Relaxed surfaces of CaLaMnNbO6 (Pc)

Miller indices refer to the conventional cell with roughly a = 5.6 Å, b = 5.8 Å, c = 9.8 Å, beta = 124.8°. A slab's termination, or an adsorbate's site, needn't be the most stable one. Unless it was free, the lattice is the bulk crystal's, which may come from another functional.

A (010) slab with H added as an adsorbate (8 Ca, 1 H, 8 La, 8 Mn, 8 Nb and 48 O atoms, net moment 1 μB), relaxed in r2SCAN+U with the first 24 atoms held:
81
Lattice="5.579 0 0 -0.0427 15.9575 0 0 0 27.5509" pbc="T T F"
O 1.033 1.462 6.75
O 1.015 9.443 6.751
O 3.799 2.327 7.357
O 3.779 10.307 7.356
La 2.7 0.312 7.98
Nb 5.543 2.161 8.044
La 2.68 8.292 7.986
Nb 5.523 10.141 8.044
O 0.462 4.024 8.105
O 0.442 12.005 8.105
Mn 5.561 5.989 8.425
O 4.982 7.928 8.402
Mn 5.54 13.969 8.422
O 4.957 15.906 8.401
Ca 2.732 3.844 8.713
Ca 2.713 11.824 8.712
O 1.833 6.333 9.216
O 1.809 14.316 9.221
O 1.493 1.689 9.399
O 1.472 9.671 9.401
O 4.272 5.469 9.914
O 4.249 13.452 9.913
O 4.444 2.32 9.976
O 4.423 10.299 9.975
Ca 5.508 0.227 10.718
Ca 5.5 8.221 10.731
O 2.146 4.081 10.933
O 2.124 12.06 10.939
Nb 2.681 6.028 11.029
Nb 2.655 14.009 11.034
Mn 2.692 2.009 11.173
O 3.234 7.896 11.225
Mn 2.678 9.993 11.185
O 3.206 15.875 11.243
La 5.407 3.953 11.34
La 5.384 11.932 11.361
O 1.029 6.403 12.005
O 1.002 14.381 12.006
O 0.898 1.596 12.371
O 0.932 9.566 12.409
O 3.729 5.58 12.655
O 3.709 13.558 12.657
O 3.805 2.4 13.018
O 3.819 10.38 13.066
La 2.626 7.934 13.703
La 2.599 15.93 13.728
O 0.432 3.901 13.836
O 0.438 11.879 13.847
Mn 5.494 5.989 13.884
Mn 5.459 14 13.891
Nb 5.462 2.032 13.997
Nb 5.473 10.011 14.048
O 4.943 8.059 14.146
O 4.956 0.097 14.155
Ca 2.739 4.185 14.31
Ca 2.706 12.204 14.322
O 1.467 1.542 15.097
O 1.696 6.291 15.076
O 1.636 14.284 15.061
O 1.491 9.443 15.161
O 4.24 13.653 15.626
O 4.319 5.645 15.669
O 4.459 2.344 15.808
O 4.633 10.326 15.855
Ca -0.017 7.781 16.354
Ca 5.529 15.955 16.427
O 2.257 3.857 16.585
Mn 2.787 9.977 16.635
Mn 2.703 2.004 16.679
O 2.205 11.935 16.668
O 3.232 0.106 16.826
Nb 2.804 6.127 16.998
O 3.279 7.987 16.984
La 5.475 12.32 17.048
Nb 2.733 14.164 16.971
La 5.518 4.2 17.101
H 1.389 1.797 17.719
O 1.045 6.221 17.673
O 1.002 14.327 17.674
O 3.844 5.377 18.29
O 3.828 13.531 18.272

A (010) slab (8 Ca, 8 La, 8 Mn, 8 Nb and 48 O atoms), relaxed in r2SCAN+U with the first 24 atoms held:
80
Lattice="5.579 0 0 -0.0427 15.9575 0 0 0 27.5509" pbc="T T F"
O 1.033 1.462 6.75
O 1.015 9.443 6.751
O 3.799 2.327 7.357
O 3.779 10.307 7.356
La 2.7 0.312 7.98
Nb 5.543 2.161 8.044
La 2.68 8.292 7.986
Nb 5.523 10.141 8.044
O 0.462 4.024 8.105
O 0.442 12.005 8.105
Mn 5.561 5.989 8.425
O 4.982 7.928 8.402
Mn 5.54 13.969 8.422
O 4.957 15.906 8.401
Ca 2.732 3.844 8.713
Ca 2.713 11.824 8.712
O 1.833 6.333 9.216
O 1.809 14.316 9.221
O 1.493 1.689 9.399
O 1.472 9.671 9.401
O 4.272 5.469 9.914
O 4.249 13.452 9.913
O 4.444 2.32 9.976
O 4.423 10.299 9.975
Ca 5.517 0.236 10.728
Ca 5.495 8.218 10.728
O 2.146 4.081 10.933
O 2.126 12.061 10.932
Nb 2.679 6.03 11.027
Nb 2.658 14.01 11.029
Mn 2.698 2.014 11.184
O 3.23 7.896 11.226
Mn 2.677 9.995 11.183
O 3.21 15.875 11.231
La 5.408 3.95 11.348
La 5.387 11.932 11.346
O 1.024 6.404 12
O 1.003 14.382 12.002
O 0.94 1.591 12.395
O 0.921 9.569 12.394
O 3.72 5.581 12.66
O 3.7 13.559 12.661
O 3.823 2.413 13.057
O 3.804 10.394 13.052
La 2.609 7.941 13.707
La 2.59 15.918 13.709
O 0.451 3.907 13.831
O 0.431 11.886 13.826
Mn 5.476 6.005 13.87
Mn 5.456 13.983 13.874
Nb 5.481 2.039 14.027
Nb 5.459 10.02 14.026
O 4.947 0.092 14.125
O 4.926 8.072 14.121
Ca 2.715 4.228 14.325
Ca 2.696 12.206 14.328
O 1.495 1.481 15.139
O 1.644 6.311 15.081
O 1.472 9.462 15.14
O 1.624 14.287 15.082
O 4.272 5.682 15.653
O 4.251 13.66 15.657
O 4.637 2.341 15.842
O 4.611 10.325 15.835
Ca 5.515 7.833 16.342
Ca 5.49 15.814 16.346
Mn 2.785 2 16.629
Mn 2.761 9.979 16.631
O 2.206 3.939 16.651
O 2.182 11.916 16.654
O 3.263 0.035 16.954
Nb 2.747 6.151 17.012
O 3.245 8.015 16.952
Nb 2.722 14.13 17.013
La 5.484 4.301 17.066
La 5.459 12.28 17.072
O 1.002 6.316 17.698
O 0.977 14.294 17.7
O 3.818 5.451 18.302
O 3.792 13.429 18.305
